Relaxed point defects in GaAl4As5 (I-4)

Each is one defect in a periodic cell, named by the atoms that it adds and removes. Nearby atoms may have rearranged, and its site needn't be the most stable one. Unless it was free, the lattice is the bulk crystal's, which may come from another functional.

S in place of one As atom (Al20As24Ga5S, charge -1), relaxed in r2SCAN+rVV10:
50
Lattice="-4.4766 -4.4766 -8.4901 0 8.9533 -5.6601 8.9533 0 -5.6601" pbc="T T T"
Al 1.854 3.579 -16.961
As 3.621 2.619 -15.563
As -0.018 4.44 -15.592
As 5.474 6.304 -15.573
Ga 3.427 5.023 -14.967
Al -0.91 2.681 -14.165
Al 2.695 0.893 -14.148
As 2.705 -3.576 -12.753
As 4.482 0.027 -12.717
As 0.888 1.796 -12.749
S 6.36 3.525 -12.67
As -2.674 3.581 -12.733
As 2.658 5.349 -12.618
Al 5.433 1.825 -11.352
Al 7.162 5.301 -11.353
Al 3.622 -1.812 -11.281
Ga 0.011 0.04 -11.292
Al -3.582 1.787 -11.336
Al 1.779 3.554 -11.283
Al -1.761 5.392 -11.337
Al 3.583 7.137 -11.313
As -3.59 -2.686 -9.898
As 1.804 -0.88 -9.912
As -1.814 0.907 -9.884
As 7.189 0.915 -9.913
As 3.629 2.685 -9.923
As -0.028 4.444 -9.863
As 5.404 6.252 -9.929
Al 0.979 -2.741 -8.528
Al -2.698 -0.895 -8.47
Al 6.279 -0.875 -8.499
Al 2.702 0.9 -8.508
Al 8.072 2.705 -8.493
Ga 4.495 4.485 -8.503
Al 0.9 6.259 -8.503
Al -0.925 2.68 -8.421
As -0.864 -1.814 -7.132
As 4.475 -0.012 -7.065
As 0.908 1.778 -7.07
As 6.271 3.573 -7.07
As 2.687 5.352 -7.085
As -0.904 7.125 -7.085
Ga 0.006 -0.036 -5.678
Al 5.382 1.784 -5.661
Al 1.821 3.557 -5.659
Ga -0.005 8.931 -5.664
As 0.023 4.469 -4.276
As 1.802 -0.897 -4.245
As 3.604 2.691 -4.219
Al 2.676 0.895 -2.822

S in place of one As atom (Al40As49Ga10S, charge +1), relaxed in r2SCAN+rVV10:
100
Lattice="8.9533 8.9533 5.6601 -8.9533 0 11.3201 13.4299 -4.4766 2.83" pbc="T T T"
Al 9.839 -2.685 2.822
Al 6.276 -0.912 2.824
Al 2.685 0.89 2.833
Ga 4.482 4.462 2.829
As 11.636 -3.569 4.235
As 8.057 -1.799 4.246
As 4.478 -0.014 4.233
As 0.894 1.797 4.237
As 9.837 1.789 4.246
As 6.268 3.578 4.246
Al 1.779 3.591 5.65
Al 3.583 -1.792 5.662
Al 12.538 -1.777 5.656
Ga 0.001 0.007 5.659
Ga 8.949 -0.006 5.664
Al 5.369 1.781 5.65
Al 14.339 1.803 5.656
Al 10.731 3.566 5.669
Al 7.16 5.371 5.662
As 5.374 -2.679 7.079
As 1.792 -0.889 7.073
As 10.746 -0.895 7.074
As -1.788 0.903 7.078
As 7.157 0.896 7.07
As 16.122 0.915 7.058
As 3.574 2.691 7.055
As 12.552 2.701 7.058
As 8.95 4.48 7.077
As 14.322 6.237 7.058
As 5.377 6.277 7.078
As 10.74 8.057 7.074
Al 9.848 -2.675 8.502
Al -2.685 -0.876 8.501
Al 6.27 -0.89 8.494
Al 2.684 0.905 8.487
Al 11.651 0.894 8.482
Al -0.892 2.691 8.494
Al 8.059 2.681 8.483
Al 17.01 2.685 8.503
Ga 4.47 4.477 8.478
Ga 13.424 4.473 8.516
Al 9.849 6.268 8.492
Al 6.269 8.071 8.496
As -0.909 -1.82 9.895
As 8.055 -1.773 9.918
As -4.478 0.007 9.909
As 4.473 0.005 9.901
As 13.43 0.004 9.906
As 0.893 1.782 9.912
As 9.859 1.802 9.894
As 6.267 3.584 9.891
As 15.223 3.583 9.916
As 2.683 5.369 9.905
As 11.625 5.37 9.92
As 8.058 7.168 9.903
Al 7.164 -3.574 11.322
Al 3.582 -1.788 11.315
Ga -0.007 -0.014 11.327
Ga 8.966 0.021 11.325
Al -3.578 1.796 11.321
Al 5.377 1.795 11.3
Al 14.322 1.791 11.324
Al 1.779 3.587 11.323
Al 10.735 3.573 11.338
Al 7.167 5.367 11.303
Al 16.118 5.372 11.336
Al 3.574 7.157 11.322
As 5.371 -2.68 12.73
As 1.791 -0.899 12.734
As 10.746 -0.889 12.738
As -1.795 0.887 12.733
As -5.374 2.68 12.735
As 3.584 2.665 12.737
As 12.532 2.687 12.74
As -0.013 4.481 12.737
As 5.397 6.274 12.738
As 7.146 0.916 12.751
As 8.927 4.48 12.76
As 17.91 4.478 12.752
Ga 4.476 -4.472 14.147
Al -0.901 2.681 14.145
Ga 4.393 4.518 14.086
Ga 13.434 4.48 14.147
Al 0.898 6.268 14.14
Al 9.859 6.273 14.149
Al 6.275 -0.903 14.15
Al 2.667 0.888 14.162
Al 11.625 0.905 14.15
Al 8.048 2.687 14.166
As 4.492 0.032 15.553
As 9.828 1.804 15.58
S 6.268 3.579 15.568
As 15.224 3.586 15.567
As 2.686 5.369 15.59
As 11.642 5.374 15.563
As -0.886 7.156 15.567
Al 10.762 3.584 16.983
Al 7.163 5.354 16.979
Al 3.584 7.177 16.986
As 8.945 4.459 18.38

S in place of one As atom (Al20As24Ga5S, charge +1), relaxed in HSE06:
50
Lattice="-4.4766 -4.4766 -8.4901 0 8.9533 -5.6601 8.9533 0 -5.6601" pbc="T T T"
Al 1.803 3.585 -17
As 3.59 2.667 -15.567
As 0.005 4.465 -15.588
As 5.386 6.277 -15.576
Al -0.897 2.687 -14.17
Ga 4.396 4.522 -14.208
Al 2.674 0.89 -14.146
As 4.494 0.017 -12.751
As -2.69 3.573 -12.756
As 2.682 -3.569 -12.744
As 0.884 1.794 -12.744
S 6.273 3.573 -12.741
As 2.674 5.372 -12.709
Al -3.594 1.789 -11.359
Al 7.155 5.369 -11.35
Al 3.577 -1.777 -11.329
Ga -0.009 0.014 -11.321
Al 5.377 1.805 -11.339
Al 1.766 3.566 -11.313
Al -1.796 5.363 -11.348
Al 3.586 7.186 -11.331
As -3.591 -2.7 -9.923
As 1.79 -0.89 -9.914
As -1.831 0.899 -9.904
As 7.165 0.917 -9.94
As 3.596 2.711 -9.93
As -0.034 4.476 -9.895
As 5.376 6.254 -9.934
Al 0.9 -2.692 -8.519
Al -2.688 -0.919 -8.504
Al 6.246 -0.861 -8.508
Al 2.68 0.912 -8.519
Al -0.917 2.68 -8.497
Al 8.055 2.688 -8.498
Ga 4.478 4.49 -8.482
Al 0.891 6.275 -8.509
As -0.89 -1.808 -7.096
As 4.461 0.024 -7.085
As 0.874 1.801 -7.09
As 6.271 3.582 -7.08
As 2.671 5.378 -7.088
As -0.921 7.154 -7.112
Ga 0.005 -0.014 -5.684
Ga 8.938 -0.008 -5.668
Al 5.362 1.808 -5.661
Al 1.794 3.584 -5.676
As 1.793 -0.896 -4.258
As -0.022 4.461 -4.283
As 3.568 2.694 -4.246
Al 2.686 0.897 -2.841

S in place of one As atom (Al20As24Ga5S, charge -1), relaxed in HSE06:
50
Lattice="-4.4766 -4.4766 -8.4901 0 8.9533 -5.6601 8.9533 0 -5.6601" pbc="T T T"
Al 1.847 3.578 -16.963
As 3.614 2.614 -15.572
As -0.014 4.447 -15.589
As 5.477 6.308 -15.579
Ga 3.433 5.018 -14.965
Al 2.692 0.89 -14.153
Al -0.91 2.688 -14.165
As 0.891 1.802 -12.754
As 2.702 -3.575 -12.744
As 4.476 0.043 -12.713
S 6.352 3.526 -12.675
As -2.68 3.581 -12.733
As 2.658 5.35 -12.616
Al 7.166 5.287 -11.352
Al 3.624 -1.808 -11.283
Ga 0.011 0.043 -11.295
Al -3.576 1.784 -11.329
Al 5.449 1.824 -11.346
Al 1.77 3.559 -11.279
Al -1.76 5.392 -11.343
Al 3.579 7.141 -11.311
Ga 8.943 8.934 -11.328
As -3.584 -2.683 -9.901
As 1.803 -0.886 -9.913
As -1.806 0.914 -9.875
As 7.202 0.911 -9.903
As 3.633 2.69 -9.936
As -0.039 4.444 -9.855
As 5.404 6.248 -9.941
Al 0.979 -2.74 -8.523
Al -2.71 -0.884 -8.469
Al 6.28 -0.875 -8.497
Al 2.708 0.901 -8.519
Al 8.073 2.709 -8.487
Ga 4.502 4.485 -8.504
Al 0.901 6.255 -8.497
Al -0.921 2.681 -8.404
As -0.879 -1.815 -7.146
As 4.47 -0.016 -7.07
As 0.922 1.772 -7.071
As 6.268 3.565 -7.064
As 2.694 5.354 -7.081
As -0.909 7.115 -7.083
Ga 0.003 -0.044 -5.687
Al 5.38 1.774 -5.66
Al 1.819 3.559 -5.661
As 0.028 4.472 -4.269
As 1.795 -0.897 -4.241
As 3.603 2.69 -4.223
Al 2.679 0.893 -2.824

S in place of one As atom (Al20As24Ga5S, atomic moments summing to 0.1 μB), loosely relaxed in HSE06:
50
Lattice="-4.4766 -4.4766 -8.4901 0 8.9533 -5.6601 8.9533 0 -5.6601" pbc="T T T"
Al 1.801 3.581 -17.018
As 3.577 2.666 -15.586
As 0.006 4.464 -15.595
As 5.381 6.276 -15.582
Al -0.902 2.692 -14.174
Ga 4.305 4.557 -14.241
Al 2.672 0.897 -14.149
As 0.883 1.807 -12.751
As -2.693 3.573 -12.757
As 2.686 -3.57 -12.749
As 4.48 0.031 -12.744
S 6.311 3.56 -12.726
As 2.637 5.39 -12.699
Al 5.409 1.809 -11.351
Al 7.173 5.344 -11.352
Al 3.578 -1.781 -11.33
Ga -0.002 0.025 -11.32
Al -3.583 1.79 -11.346
Al 1.756 3.57 -11.303
Al -1.798 5.36 -11.346
Al 3.584 7.186 -11.327
As 3.609 2.706 -9.954
As -3.585 -2.691 -9.919
As 1.791 -0.892 -9.915
As -1.817 0.909 -9.893
As 7.174 0.906 -9.929
As -0.044 4.47 -9.882
As 5.378 6.24 -9.947
Al 0.885 -2.689 -8.52
Al -2.706 -0.898 -8.498
Al 6.258 -0.876 -8.504
Al 2.701 0.91 -8.532
Al -0.908 2.677 -8.457
Al 8.056 2.687 -8.492
Ga 4.478 4.478 -8.492
Al 0.902 6.266 -8.507
As -0.911 -1.804 -7.103
As 4.47 0.015 -7.089
As 0.906 1.791 -7.095
As 6.27 3.58 -7.076
As 2.68 5.37 -7.085
As -0.911 7.137 -7.11
Ga 0.008 -0.016 -5.691
Ga 8.94 -0.01 -5.677
Al 5.365 1.801 -5.663
Al 1.799 3.576 -5.671
As 1.791 -0.895 -4.254
As -0.007 4.462 -4.265
As 3.576 2.693 -4.242
Al 2.685 0.896 -2.84
